Relaxed point defects in Ca3RuO6 (P21/c)

Each is one defect in a periodic cell, named by the atoms that it adds and removes. Nearby atoms may have rearranged, and its site needn't be the most stable one. Unless it was free, the lattice is the bulk crystal's, which may come from another functional.

One O vacancy (Ca24O47Ru8, net moment 18 μB), relaxed in r2SCAN:
79
Lattice="-11.0219 0 0.0272 -5.512 5.7876 -7.9097 -22.0459 0 -15.7922" pbc="T T T"
Ca -27.543 5.76 -23.558
Ca -30.527 5.299 -21.976
Ca -35.523 5.399 -21.627
O -28.582 4.51 -20.593
O -34.001 4.122 -20.031
Ru -27.514 5.7 -19.777
Ca -24.882 2.839 -19.668
Ca -30.262 2.945 -19.738
O -31.336 4.891 -19.545
O -25.982 4.963 -19.199
O -28.35 5.359 -18.075
O -22.311 5.553 -17.863
Ca -22.015 3.192 -17.751
O -29.682 2.554 -17.566
O -24.195 2.47 -17.501
Ca -27.478 3.175 -17.46
O -25.738 4.449 -16.333
O -20.136 4.489 -16.318
O -20.876 1.887 -16.176
O -26.317 1.808 -15.999
Ru -30.281 2.883 -15.762
Ru -24.771 2.867 -15.709
Ca -21.912 5.71 -15.611
O -23.2 3.896 -15.508
O -28.659 3.874 -15.378
O -29.411 1.285 -15.211
O -23.81 1.298 -14.968
Ca -22.03 2.598 -13.974
O -19.852 3.234 -13.986
O -25.364 3.273 -13.953
Ca -27.552 2.556 -13.758
Ca -18.991 5.408 -13.798
O -27.185 0.203 -13.692
Ca -24.804 5.583 -13.733
O -21.165 0.386 -13.535
O -22.994 4.36 -12.651
O -17.473 4.152 -12.278
O -18.13 0.972 -12.055
Ru -27.503 0.009 -11.81
Ca -19.28 2.88 -11.84
Ca -24.637 2.989 -11.824
O -22.406 1.682 -11.712
O -15.499 1.672 -11.488
O -14.907 4.792 -11.503
O -20.63 4.607 -11.299
O -11.88 5.443 -10.181
O -17.008 5.547 -9.989
Ca -16.361 3.246 -9.902
Ca -14.053 0.384 -9.84
O -18.586 2.647 -9.727
O -13.223 2.59 -9.663
Ca -11.018 3.297 -9.736
Ca -19.021 0.287 -9.64
O -20.764 1.753 -8.617
O -14.703 4.493 -8.388
O -9.257 4.489 -8.397
O -15.387 1.882 -8.234
Ca -22.048 0.038 -7.986
Ru -19.291 2.835 -7.957
Ru -13.791 2.902 -7.846
O -18.319 1.198 -7.464
O -12.182 3.897 -7.461
O -6.765 3.92 -7.517
O -12.85 1.301 -7.346
O -8.939 2.988 -6.171
Ca -16.616 2.499 -6.114
O -14.395 3.223 -6.028
O -10.547 0.259 -5.772
Ca -11.188 2.538 -5.803
O -15.645 0.39 -5.595
O -6.912 1.217 -4.525
O -12.625 1.009 -4.239
Ru -5.506 0.033 -3.961
Ru -11.008 0.004 -3.917
O -10.054 1.647 -3.48
O -4.578 1.542 -3.151
Ca -2.778 0.219 -2.061
Ca -8.538 0.394 -1.947
Ca -5.62 0.03 -0.128
